Relaxed structures from a DFT study of these cases:
- an O vacancy with added F near the interface of La-doped HfO2/SiO2 on Si(001)
- an O vacancy near the interface of La-doped HfO2/SiO2 on Si(001)

They can include metastable forms and reference structures, such as a clean host or a free molecule. Learned potentials proposed many of the starting structures, and made any amorphous part.

A periodic cell (FH4Hf29La4O128Si122, charge -1), relaxed in r2SCAN:
288
Lattice="10.8885 0 0 0 10.8885 0 -0.2157 0.2866 38.3443" pbc="T T T"
Si 7.339 1.459 0.147
Si 6.394 6.555 0.315
Si 3.548 9.447 0.282
Si 9.25 3.928 0.466
Si 4.267 4.298 0.541
Si 1.638 6.974 0.477
Si 9.923 9.999 0.494
Si 0.664 0.927 0.591
Si 5.528 2.594 1.512
Si 5.31 8.295 1.518
Si 8.003 5.479 1.689
Si 10.868 8.183 1.657
Si 2.489 0.017 1.758
Si 8.242 0.063 1.806
Si 10.749 2.744 1.826
Si 2.768 5.497 1.884
Si 4.021 1.392 2.939
Si 6.722 4.036 3.041
Si 9.427 6.854 2.986
Si 6.717 9.571 2.961
Si 1.3 4.118 3.092
Si 4.079 6.964 3.117
Si 1.249 9.518 3.163
Si 9.433 1.459 3.256
Si 5.353 0.038 4.351
Si 2.691 2.747 4.392
Si 5.4 5.486 4.395
Si 10.791 5.505 4.391
Si 8.076 8.214 4.362
Si 10.812 0.036 4.505
Si 8.046 2.802 4.532
Si 2.66 8.221 4.498
Si 1.329 1.405 5.805
Si 6.674 1.393 5.797
Si 4.009 4.146 5.758
Si 9.458 4.17 5.811
Si 1.268 6.841 5.792
Si 6.765 6.839 5.77
Si 4.029 9.603 5.798
Si 9.416 9.559 5.787
Si 5.343 2.788 7.149
Si 10.826 2.788 7.136
Si 2.641 5.483 7.135
Si 5.388 8.213 7.125
Si 10.804 8.224 7.145
Si 8.07 10.929 7.136
Si 2.679 0.057 7.181
Si 8.114 5.52 7.18
Si 4.004 1.441 8.54
Si 9.441 1.416 8.482
Si 1.289 4.141 8.51
Si 6.729 4.14 8.508
Si 4.011 6.857 8.486
Si 9.469 6.886 8.535
Si 1.291 9.579 8.518
Si 6.73 9.581 8.509
Si 5.398 0.085 9.866
Si 10.831 0.097 9.854
Si 2.622 2.785 9.887
Si 8.067 2.752 9.867
Si -0.047 5.521 9.869
Si 5.369 5.51 9.866
Si 2.659 8.202 9.874
Si 8.096 8.245 9.875
Si 3.997 4.138 11.217
Si 9.466 4.125 11.159
Si 6.739 6.875 11.228
Si 4.033 9.609 11.185
Si 9.452 9.647 11.194
Si 1.274 1.448 11.281
Si 6.702 1.432 11.307
Si 1.319 6.84 11.277
Si 8.103 5.438 12.51
Si -0.068 8.294 12.516
Si 8.137 0.095 12.63
Si 10.774 2.845 12.621
Si 5.394 8.287 12.562
Si 2.707 10.963 12.569
Si 5.263 2.791 12.659
Si 2.677 5.427 12.653
Si 9.485 6.84 13.77
Si 6.699 4.16 13.924
Si 4.059 6.889 13.89
Si 1.302 9.653 13.883
Si 9.433 1.512 14.032
Si 6.765 9.624 13.973
Si 3.9 1.43 14.119
Si 1.298 4.064 14.095
Si 0.32 0.475 15.141
Si 0.23 5.865 15.148
Si 7.949 7.939 15.12
Si 2.491 8.072 15.144
Si 5.646 5.803 15.231
Si 5.614 0.314 15.31
Si 7.774 2.636 15.349
Si 1.99 2.188 15.477
O 1.359 6.973 15.57
O 6.812 6.892 15.675
O 6.699 1.46 15.774
O 8.893 8.432 16.36
H 5.043 5.235 16.461
O 3.177 8.61 16.519
H -0.092 10.849 16.462
O 10.462 5.47 16.574
O 8.218 3.446 16.692
O 5.033 10.5 16.66
O 2.058 2.388 17.133
Si 3.781 9.81 17.414
O 2.619 10.863 17.704
Si 8.919 8.384 17.97
Si 8.14 4.007 18.216
Si 10.516 5.68 18.162
O 7.242 5.354 18.34
Si 1.925 1.288 18.377
O 9.89 7.164 18.549
O 7.434 8.028 18.479
O 9.452 9.808 18.458
O 0.358 0.906 18.633
O 9.623 4.453 18.71
O 1.105 5.652 18.794
O 4.316 9.209 18.81
O 7.539 2.835 19.117
O 5.208 6.764 19.079
Si 6.827 6.682 19.191
Si 10.313 10.756 19.475
O 5.7 1.054 19.85
O 2.62 1.678 19.772
Si 4.285 7.89 19.791
O 3.242 4.702 20.049
O 2.805 7.264 20.016
Si 2.073 5.811 20.09
O 0.372 9.66 20.241
Si 6.57 2.315 20.306
O 9.366 0.627 20.498
O 5.632 3.638 20.668
O 7.338 6.715 20.716
O 2.906 9.9 20.934
O 5.118 8.509 21.048
Hf 4.764 10.666 21.062
O 0.656 3.144 21.223
Si 4.3 4.401 21.254
O 1.116 5.692 21.417
La 9.981 7.461 21.445
O 9.543 5.053 21.52
Si 1.426 9.855 21.51
O 8.508 9.198 21.6
O 7.441 2.11 21.659
Hf 2.206 2.044 21.756
O 4.909 5.737 21.923
Si 0.076 4.437 21.956
Hf 8.378 0.28 22.197
O 1.128 0.379 22.263
Hf 6.805 8.349 22.327
O 6.347 10.437 22.261
O 4.016 1.022 22.371
O 3.502 3.554 22.356
La 7.366 4.646 22.423
O 1.029 8.621 22.424
O 7.779 6.807 23.191
O -0.03 4.114 23.527
O 9.696 0.587 23.585
O 2.707 7.007 23.62
O 10.222 7.404 23.713
Hf 4.498 6.379 23.857
O 5.425 8.094 23.926
O 2.064 2.013 23.963
O 5.959 4.877 24.213
O 7.672 9.276 24.161
Hf 4.121 1.621 24.36
O 5.944 2.291 24.39
Hf 1.147 7.898 24.425
Hf 0.55 0.839 24.561
Hf 8.666 7.55 24.939
O 1.427 9.935 24.905
O 4.281 10.695 25.098
O 0.953 5.969 25.292
Hf 6.092 9.622 25.439
Hf -0.118 4.306 25.507
O 9.167 5.614 25.604
O 10.412 2.182 25.745
O 4.163 5.898 25.81
Hf 5.986 3.712 25.866
O 9.926 8.56 26.119
O 4.197 2.685 26.239
O 2.145 7.925 26.335
O 7.811 3.226 26.493
Hf 2.81 9.838 26.539
O 6.663 5.664 26.59
O 7.239 8.209 26.563
O 4.662 8.688 26.631
O 1.94 0.874 26.684
O 6.702 10.991 26.747
O 1.547 4.012 26.827
Hf 2.333 5.928 26.764
Hf 5.36 6.956 27.299
Hf 9.188 2.03 27.447
Hf 8.381 5.328 27.528
O 9.981 4.084 27.56
O 9.702 10.96 27.674
Hf 8.935 8.939 27.817
Hf 3.217 1.919 27.855
O 4.051 10.839 28.002
F 5.88 3.897 28.107
O 3.843 5.908 28.241
O 9.089 6.966 28.323
O 1.074 6.118 28.411
O 1.684 9.573 28.405
Hf 6.161 0.321 28.637
O -0.145 2.143 28.835
O 7.606 1.79 28.945
Hf 0.746 4.057 28.857
O 7.458 9.648 29.146
O 2.551 3.321 29.162
Hf 0.325 11.061 29.161
O 4.949 1.934 29.26
O 5.794 7.174 29.254
O 10.278 9.182 29.425
O 8.014 4.702 29.462
O 2.223 0.874 29.621
Hf 1.037 7.793 29.576
O 3.103 7.944 29.806
Hf 3.224 9.986 29.949
Hf 6.584 3.312 30.027
Hf 4.079 6.118 30.2
O 5.218 10.08 30.173
Hf 6.473 8.538 30.605
O 5.017 4.405 30.667
O -0.092 4.564 30.699
O 2.217 5.52 30.844
Hf 9.058 5.78 30.937
O 10.675 7.083 30.912
O 8.104 7.496 30.859
O -0.165 0.482 31.177
La 3.565 2.295 31.213
O 1.41 9.198 31.188
O 6.125 1.991 31.637
O 5.071 7.372 31.712
O 1.149 2.818 31.757
O 7.845 4.267 31.913
Si 1.317 4.566 31.859
La 9.745 8.936 31.897
O 3.322 10.796 31.866
Si 0.012 1.725 32.197
O 9.432 2.325 32.357
O 7.262 9.498 32.462
O 2.844 4.172 32.736
O 9.261 6.537 32.977
Hf 2.244 9.612 33.032
Si 8.457 3.362 33.109
Si 6.043 1.917 33.248
O 0.611 5.181 33.174
Si 4.601 7.372 33.276
O 3.064 7.852 33.336
O 4.835 2.973 33.639
O 0.505 1.25 33.696
O 4.778 5.81 33.739
O 5.773 0.4 33.765
Si 3.99 4.382 33.837
Si 6.46 9.794 33.845
O 7.375 2.496 33.942
Si 10.121 5.579 33.915
O 0.254 9.643 33.873
O 5.467 8.508 34.068
O 9.277 4.216 34.202
O 3.026 10.589 34.608
Si 0.02 10.998 34.769
O 7.346 9.83 35.23
O 9.403 0.464 35.272
O 3.413 4.392 35.334
O 10.512 6.171 35.365
Si 2.595 0.339 35.991
O 2.733 1.958 36.038
O 0.974 10.934 36.086
Si 8.212 10.758 36.228
Si 2.531 3.521 36.346
O 0.993 4.041 36.293
Si 0.121 5.363 36.664
O 7.238 0.934 37.036
O 3.458 10.586 37.231
H 6.803 7.354 37.415
O 9.002 9.906 37.381
O 9.727 4.916 37.528
O 0.982 6.419 37.515
H 0.785 1.78 37.622
O 3.093 3.833 37.821
O 8.018 3.079 38.214
O 5.055 5.704 38.212
O 2.411 8.434 38.255

A periodic cell (FH4Hf29La4O128Si122, charge -1), relaxed in r2SCAN:
288
Lattice="10.8885 0 0 0 10.8885 0 -0.2157 0.2866 38.3443" pbc="T T T"
Si 7.356 1.451 0.143
Si 6.404 6.555 0.327
Si 3.552 9.444 0.304
Si 9.259 3.924 0.479
Si 4.281 4.293 0.547
Si 1.644 6.969 0.478
Si 9.945 9.999 0.501
Si 0.683 0.925 0.607
Si 5.538 2.585 1.515
Si 5.314 8.291 1.531
Si 8.01 5.476 1.7
Si 10.876 8.177 1.665
Si 8.251 0.055 1.807
Si 10.755 2.739 1.838
Si 2.495 10.899 1.783
Si 2.773 5.49 1.885
Si 4.029 1.391 2.95
Si 6.725 4.031 3.048
Si 9.431 6.852 2.995
Si 6.723 9.57 2.969
Si 1.304 4.116 3.099
Si 4.079 6.958 3.124
Si 1.249 9.511 3.179
Si 9.434 1.452 3.263
Si 5.357 0.036 4.361
Si 2.693 2.745 4.401
Si 5.4 5.48 4.402
Si 10.794 5.502 4.4
Si 8.078 8.212 4.371
Si 8.047 2.797 4.539
Si 2.661 8.214 4.509
Si 10.81 10.919 4.516
Si 1.328 1.402 5.812
Si 6.674 1.39 5.807
Si 4.008 4.144 5.768
Si 9.457 4.167 5.817
Si 1.266 6.838 5.804
Si 6.763 6.836 5.776
Si 4.029 9.6 5.806
Si 9.413 9.556 5.798
Si 10.823 2.784 7.143
Si 2.638 5.479 7.145
Si 5.386 8.209 7.133
Si 8.067 10.925 7.146
Si 2.676 0.053 7.188
Si 5.34 2.784 7.157
Si 8.111 5.516 7.186
Si 10.801 8.22 7.155
Si 3.998 1.438 8.548
Si 9.437 1.415 8.49
Si 1.284 4.137 8.519
Si 6.723 4.138 8.516
Si 4.006 6.855 8.494
Si 9.462 6.883 8.543
Si 1.286 9.577 8.526
Si 6.724 9.578 8.517
Si 5.39 0.081 9.873
Si 10.824 0.095 9.862
Si 8.06 2.749 9.874
Si 2.614 2.781 9.895
Si -0.055 5.518 9.876
Si 5.361 5.507 9.874
Si 2.652 8.2 9.881
Si 8.088 8.241 9.884
Si 3.987 4.137 11.225
Si 9.457 4.122 11.165
Si 6.728 6.873 11.236
Si 4.023 9.607 11.194
Si 9.443 9.647 11.201
Si 1.264 1.445 11.29
Si 6.693 1.43 11.314
Si 1.309 6.839 11.283
Si 8.092 5.434 12.514
Si 10.811 8.293 12.522
Si 10.762 2.843 12.629
Si 5.38 8.283 12.571
Si 2.697 10.96 12.579
Si 8.125 10.981 12.637
Si 5.251 2.787 12.664
Si 2.664 5.425 12.661
Si 9.471 6.841 13.77
Si 6.686 4.157 13.927
Si 4.042 6.888 13.901
Si 1.29 9.65 13.894
Si 9.42 1.511 14.039
Si 6.748 9.624 13.979
Si 3.885 1.432 14.128
Si 1.281 4.065 14.103
Si 0.307 0.475 15.148
Si 7.931 7.935 15.12
Si 5.63 5.797 15.234
Si 0.208 5.865 15.154
Si 2.472 8.067 15.16
Si 5.597 0.314 15.318
Si 7.758 2.634 15.354
Si 1.973 2.192 15.485
O 1.339 6.969 15.588
O 6.795 6.887 15.676
O 6.685 1.457 15.783
O 8.872 8.425 16.362
H 5.028 5.226 16.464
O 3.157 8.607 16.538
H 10.783 10.849 16.469
O 10.419 5.47 16.572
O 8.198 3.449 16.695
O 5.01 10.501 16.668
O 2.035 2.398 17.143
Si 3.753 9.821 17.419
O 2.588 10.873 17.7
Si 8.894 8.385 17.971
Si 8.1 4.019 18.213
Si 10.478 5.682 18.159
O 7.206 5.37 18.322
Si 1.898 1.295 18.382
O 9.434 9.811 18.444
O 7.408 8.04 18.486
O 0.332 0.913 18.641
O 9.862 7.166 18.554
O 9.58 4.465 18.722
O 1.075 5.649 18.771
O 4.272 9.242 18.836
O 7.476 2.856 19.11
O 5.173 6.784 19.061
Si 6.793 6.69 19.186
Si 10.273 10.765 19.47
O 5.637 1.074 19.84
O 2.595 1.673 19.782
Si 4.248 7.897 19.786
O 3.198 4.714 20.046
O 2.763 7.279 19.993
Si 2.031 5.826 20.07
Si 6.504 2.338 20.295
O 0.32 9.677 20.265
O 9.302 0.64 20.466
O 5.578 3.666 20.674
O 7.29 6.703 20.715
O 2.839 9.911 20.986
Hf 4.703 10.671 21.044
O 5.063 8.513 21.051
O 0.638 3.172 21.208
Si 4.249 4.432 21.259
O 1.072 5.725 21.395
La 9.925 7.462 21.467
Si 1.355 9.888 21.544
O 7.377 2.121 21.644
O 9.505 5.042 21.577
O 8.439 9.199 21.572
Hf 2.182 2.071 21.759
O 4.835 5.777 21.927
Si 0.063 4.456 21.964
Hf 8.296 0.284 22.151
O 6.282 10.445 22.249
O 1.054 0.432 22.266
Hf 6.747 8.351 22.332
O 3.986 1.046 22.359
O 3.456 3.584 22.366
La 7.304 4.642 22.447
O 0.926 8.7 22.501
O 7.722 6.807 23.189
O 9.598 0.6 23.544
O 0.048 4.133 23.536
O 2.621 7.079 23.696
O 10.169 7.362 23.708
Hf 4.41 6.417 23.866
O 5.369 8.113 23.932
O 2.052 1.998 23.989
O 7.629 9.268 24.144
O 5.875 4.889 24.215
Hf 4.11 1.639 24.349
O 5.936 2.313 24.381
Hf 0.456 0.858 24.471
Hf 1.036 7.97 24.505
Hf 8.611 7.514 24.939
O 1.376 10.033 24.985
O 4.247 10.733 25.134
O 0.882 6.039 25.362
Hf 6.083 9.639 25.45
Hf -0.122 4.331 25.51
O 9.12 5.581 25.578
O 10.412 2.195 25.71
O 4.134 5.937 25.825
Hf 5.965 3.718 25.871
O 9.948 8.54 26.046
O 4.179 2.666 26.251
O 2.12 7.979 26.366
O 7.794 3.222 26.488
O 7.24 8.232 26.548
O 6.65 5.676 26.567
O 4.659 8.702 26.643
Hf 2.817 9.864 26.592
O 6.725 11.006 26.742
O 1.546 4.052 26.822
Hf 2.313 5.972 26.78
O 1.841 0.818 27.048
Hf 5.359 6.969 27.302
Hf 9.194 2.034 27.439
Hf 8.354 5.309 27.534
O 9.976 4.091 27.55
O 9.739 10.968 27.607
Hf 8.995 8.939 27.792
Hf 3.287 1.92 27.942
O 4.129 10.843 28.03
F 5.907 3.912 28.125
O 9.078 6.969 28.25
O 3.844 5.938 28.257
O 1.09 6.127 28.442
O 1.827 9.516 28.481
Hf 6.217 0.318 28.648
O -0.123 2.157 28.808
Hf 0.761 4.051 28.841
O 7.652 1.798 28.948
Hf 0.463 11.081 28.992
O 7.524 9.637 29.131
O 2.574 3.337 29.192
O 5.005 1.936 29.298
O 5.841 7.163 29.251
O 10.398 9.181 29.336
O 8.037 4.72 29.48
Hf 1.137 7.77 29.647
O 2.323 0.874 29.708
O 3.204 7.945 29.903
Hf 3.31 9.982 30.011
Hf 6.634 3.31 30.065
Hf 4.138 6.105 30.218
O 5.303 10.091 30.204
Hf 6.53 8.52 30.606
O 5.062 4.389 30.695
O -0.042 4.576 30.701
O 8.172 7.506 30.843
O 2.255 5.581 30.871
O 10.693 7.099 30.921
Hf 9.102 5.779 30.969
O -0.068 0.475 31.065
La 3.613 2.266 31.271
O 1.451 9.146 31.263
O 6.165 1.975 31.663
O 5.166 7.336 31.734
O 1.191 2.827 31.761
La 9.813 9.008 31.825
O 7.896 4.205 31.902
Si 1.37 4.577 31.856
O 3.391 10.745 31.931
Si 0.068 1.686 32.128
O 9.462 2.233 32.306
O 7.316 9.491 32.463
O 2.912 4.171 32.719
O 9.269 6.461 32.977
Si 8.527 3.291 33.084
Hf 2.295 9.557 33.081
O 0.685 5.205 33.176
Si 6.093 1.896 33.275
Si 4.681 7.341 33.294
O 3.142 7.807 33.364
O 0.548 1.196 33.633
O 4.883 2.952 33.674
O 5.82 0.379 33.785
Si 4.04 4.369 33.845
O 4.858 5.779 33.761
Si 6.518 9.777 33.85
Si 10.169 5.533 33.906
O 0.282 9.607 33.885
O 7.438 2.465 33.951
O 5.54 8.483 34.082
O 9.392 4.124 34.157
O 3.071 10.555 34.65
Si 0.051 10.985 34.745
O 7.401 9.817 35.235
O 9.439 0.47 35.253
O 3.417 4.393 35.323
O 10.512 6.133 35.364
Si 2.616 0.339 36.007
O 2.763 1.957 36.033
O 0.993 10.951 36.073
Si 8.258 10.762 36.221
Si 2.551 3.518 36.345
O 1.009 4.03 36.309
Si 0.132 5.351 36.671
O 7.276 0.933 37.03
O 3.461 10.603 37.268
H 6.813 7.359 37.429
O 9.048 9.917 37.377
O 9.743 4.909 37.544
O 0.987 6.424 37.509
H 0.815 1.77 37.636
O 3.118 3.832 37.816
O 8.025 3.079 38.223
O 5.067 5.703 38.222
O 2.416 8.433 38.265

A periodic cell (FH4Hf29La4O128Si122, charge -1), relaxed in r2SCAN:
288
Lattice="10.8885 0 0 0 10.8885 0 -0.2157 0.2866 38.3443" pbc="T T T"
Si 7.354 1.498 0.182
Si 3.576 9.436 0.277
Si 6.5 6.63 0.364
Si 9.29 3.96 0.464
Si 4.368 4.367 0.523
Si 9.945 10.022 0.478
Si 0.706 0.936 0.608
Si 1.697 6.966 0.573
Si 5.559 2.63 1.528
Si 5.355 8.329 1.545
Si 8.074 5.508 1.723
Si 0.008 8.208 1.664
Si 2.532 0.021 1.76
Si 8.281 0.085 1.815
Si 10.798 2.771 1.822
Si 2.862 5.505 1.936
Si 4.057 1.407 2.946
Si 9.482 6.878 3.018
Si 6.761 9.6 2.983
Si 1.356 4.128 3.104
Si 6.772 4.059 3.056
Si 4.155 6.982 3.157
Si 1.289 9.531 3.171
Si 9.482 1.481 3.258
Si 5.391 0.06 4.366
Si 2.729 2.751 4.409
Si 5.461 5.499 4.428
Si 10.846 5.517 4.406
Si 8.115 8.23 4.382
Si 10.854 0.053 4.512
Si 8.09 2.814 4.54
Si 2.699 8.23 4.509
Si 1.366 1.413 5.822
Si 6.713 1.409 5.809
Si 4.05 4.155 5.77
Si 9.499 4.183 5.819
Si 1.311 6.853 5.81
Si 6.814 6.853 5.798
Si 4.065 9.617 5.807
Si 9.456 9.576 5.797
Si -0.03 2.795 7.147
Si 2.678 5.487 7.148
Si 5.42 8.222 7.137
Si 8.103 10.938 7.147
Si 2.712 0.061 7.195
Si 5.377 2.796 7.163
Si 8.157 5.526 7.198
Si 10.838 8.233 7.156
Si 9.47 1.424 8.492
Si 1.32 4.145 8.521
Si 6.762 4.146 8.521
Si 4.042 6.863 8.498
Si 9.504 6.893 8.549
Si 1.321 9.583 8.531
Si 6.76 9.588 8.518
Si 4.035 1.446 8.551
Si -0.033 0.1 9.862
Si 5.422 0.085 9.877
Si 2.645 2.783 9.896
Si 8.092 2.752 9.879
Si -0.018 5.523 9.88
Si 5.393 5.51 9.876
Si 2.683 8.202 9.886
Si 8.12 8.245 9.884
Si 4.016 4.136 11.225
Si 9.492 4.124 11.166
Si 6.759 6.875 11.233
Si 4.053 9.611 11.196
Si 9.473 9.651 11.199
Si 1.295 1.446 11.292
Si 6.722 1.431 11.318
Si 1.343 6.839 11.289
Si 8.118 5.431 12.508
Si -0.048 8.296 12.518
Si 10.793 2.84 12.633
Si 5.406 8.278 12.568
Si 2.721 10.958 12.583
Si 8.152 10.976 12.637
Si 5.272 2.78 12.665
Si 2.691 5.416 12.665
Si 9.498 6.841 13.757
Si 6.71 4.151 13.918
Si 4.069 6.88 13.896
Si 1.316 9.645 13.898
Si 9.447 1.504 14.038
Si 6.775 9.613 13.976
Si 3.906 1.425 14.136
Si 1.31 4.055 14.114
Si 0.225 5.86 15.142
Si 7.958 7.924 15.114
Si 0.329 0.467 15.155
Si 5.657 5.788 15.229
Si 2.496 8.052 15.155
Si 5.617 0.294 15.315
Si 7.772 2.617 15.339
Si 1.995 2.178 15.506
O 1.357 6.959 15.585
O 6.826 6.873 15.672
O 6.704 1.439 15.771
O 8.898 8.409 16.36
H 5.055 5.216 16.458
O 10.401 5.474 16.545
O 3.196 8.58 16.526
H 10.794 10.84 16.472
O 8.191 3.429 16.687
O 5.043 10.478 16.669
O 2.054 2.37 17.166
Si 3.785 9.791 17.417
O 2.612 10.841 17.673
Si 8.904 8.355 17.968
Si 10.473 5.655 18.136
Si 8.1 3.981 18.208
O 7.206 5.33 18.344
Si 1.934 1.248 18.394
O 7.41 8.014 18.464
O 9.451 9.773 18.456
O 9.85 7.127 18.561
O 0.371 0.853 18.661
O 9.591 4.419 18.685
O 1.082 5.64 18.716
O 4.285 9.212 18.832
O 7.478 2.805 19.102
O 5.178 6.771 19.07
Si 6.793 6.673 19.173
Si 10.304 10.712 19.482
O 2.64 1.594 19.797
Si 4.255 7.89 19.8
O 5.64 0.998 19.908
O 3.226 4.71 19.93
Si 2.044 5.802 20.011
O 2.766 7.263 19.99
Si 6.501 2.286 20.288
O 0.331 9.604 20.279
O 9.329 0.591 20.472
O 5.568 3.619 20.625
O 7.3 6.689 20.702
O 2.869 9.834 21.004
O 0.621 3.074 21.116
O 5.089 8.5 21.064
Si 4.232 4.409 21.176
Hf 4.705 10.652 21.176
O 1.084 5.644 21.334
O 9.517 4.999 21.437
La 9.917 7.406 21.494
Si 1.381 9.778 21.549
O 7.381 2.095 21.64
O 8.437 9.153 21.618
Hf 2.173 2.02 21.769
Si 0.055 4.373 21.848
O 4.817 5.752 21.861
Hf 8.304 0.246 22.143
O 3.388 3.576 22.244
O 1.075 0.305 22.299
La 7.332 4.622 22.284
Hf 6.753 8.283 22.366
O 6.304 10.388 22.355
O 3.92 0.976 22.498
O 0.975 8.545 22.471
O 7.724 6.695 23.166
O -0.034 4.044 23.418
O 9.592 0.477 23.552
O 2.636 6.88 23.686
Hf 4.431 6.267 23.846
O 10.116 7.288 23.762
O 1.94 2.023 23.916
O 5.343 7.977 23.921
O 5.804 4.67 24.02
O 7.602 9.054 24.245
Hf 0.492 0.698 24.444
O 5.728 2.087 24.491
Hf 1.031 7.785 24.454
Hf 3.888 1.445 24.571
Hf 8.503 7.276 25.025
O 1.276 9.808 24.968
O 4.207 10.445 25.073
O 0.96 5.814 25.28
Hf -0.075 4.104 25.402
O 9.248 5.356 25.52
Hf 6.03 9.484 25.465
O 10.388 1.994 25.681
Hf 5.887 3.666 25.727
O 4.246 5.748 25.897
O 6.95 5.951 26.011
O 9.855 8.231 26.221
O 2.209 0.873 26.324
O 4.131 2.769 26.282
O 2.115 7.81 26.318
O 7.739 3.1 26.372
Hf 2.801 9.717 26.541
Hf 2.3 5.843 26.704
O 7.186 8.228 26.732
O 4.637 8.481 26.694
O 6.606 10.948 26.671
O 1.583 3.859 26.803
Hf 8.221 4.995 27.347
Hf 5.581 6.798 27.264
Hf 9.147 1.868 27.366
O 9.96 3.904 27.402
O 9.657 10.81 27.699
Hf 3.114 1.95 27.807
O 6.141 4.555 27.864
Hf 8.938 8.787 27.874
O 3.997 10.808 27.979
F 3.793 5.854 28.313
O 1.05 6.063 28.328
O 1.625 9.575 28.366
Hf 6.103 0.281 28.547
O 8.832 6.68 28.462
Hf 0.635 3.959 28.745
O 7.521 1.725 28.785
O 10.704 2.013 28.752
O 4.91 2.061 28.988
O 7.428 9.632 29.12
O 2.481 3.377 29.176
O 8.239 4.302 29.337
O 5.74 7.167 29.285
Hf 0.251 10.967 29.284
O 10.259 9.053 29.449
O 2.157 0.894 29.52
Hf 6.46 3.389 29.633
Hf 1.096 7.69 29.65
O 3.172 7.995 29.66
Hf 3.197 10.028 29.893
O 5.19 10.15 30.17
Hf 4.113 6.261 30.36
O 4.984 4.496 30.494
O -0.02 4.622 30.549
Hf 9.039 5.867 30.464
Hf 6.481 8.606 30.6
O 2.103 5.953 30.784
O 10.603 7.07 30.931
O 8.035 7.496 31.005
La 3.549 2.397 31.142
O 1.438 9.266 31.105
O -0.15 0.66 31.264
O 6.126 2.218 31.458
Si 1.29 4.796 31.733
O 1.224 3.005 31.8
O 5.043 7.479 31.767
O 3.277 10.945 31.796
O 8.031 4.794 31.894
La 9.684 8.916 32.055
Si 0.025 1.956 32.235
O 9.507 2.699 32.346
O 7.224 9.643 32.398
O 2.949 4.535 32.459
Si 8.531 3.793 33.042
O 0.565 5.38 33.038
Hf 2.227 9.775 32.998
Si 6.102 2.192 33.075
Si 4.574 7.56 33.342
O 3.03 8.009 33.335
O 4.81 3.171 33.475
O 9.556 7.233 33.504
O 5.883 0.673 33.651
Si 3.954 4.564 33.725
O 0.485 1.511 33.756
O 7.373 2.9 33.753
O 4.745 6.001 33.836
O 0.303 9.885 33.839
Si 6.461 10.02 33.782
Si 10.255 5.91 34.003
O 5.425 8.759 34.04
O 9.266 4.623 34.214
O 3.08 10.683 34.568
Si 0.052 0.314 34.778
O 3.188 4.413 35.118
O 7.361 10.017 35.156
O 9.437 0.615 35.319
O 0.024 6.165 35.456
Si 2.67 0.38 35.984
O 2.915 1.978 36.085
O 1.037 11.068 36.066
Si 8.232 10.863 36.225
Si 2.597 3.532 36.316
O 1.027 3.899 36.469
Si 0.227 5.285 36.76
O 7.242 0.999 37.058
O 3.488 10.54 37.204
O 9.01 9.967 37.357
O 9.72 4.92 37.483
H 6.923 7.446 37.478
H 0.861 1.784 37.651
O 3.321 3.976 37.672
O 1.061 6.25 37.734
O 5.174 5.78 38.246
O 8.033 3.117 38.257
O 2.437 8.415 38.27
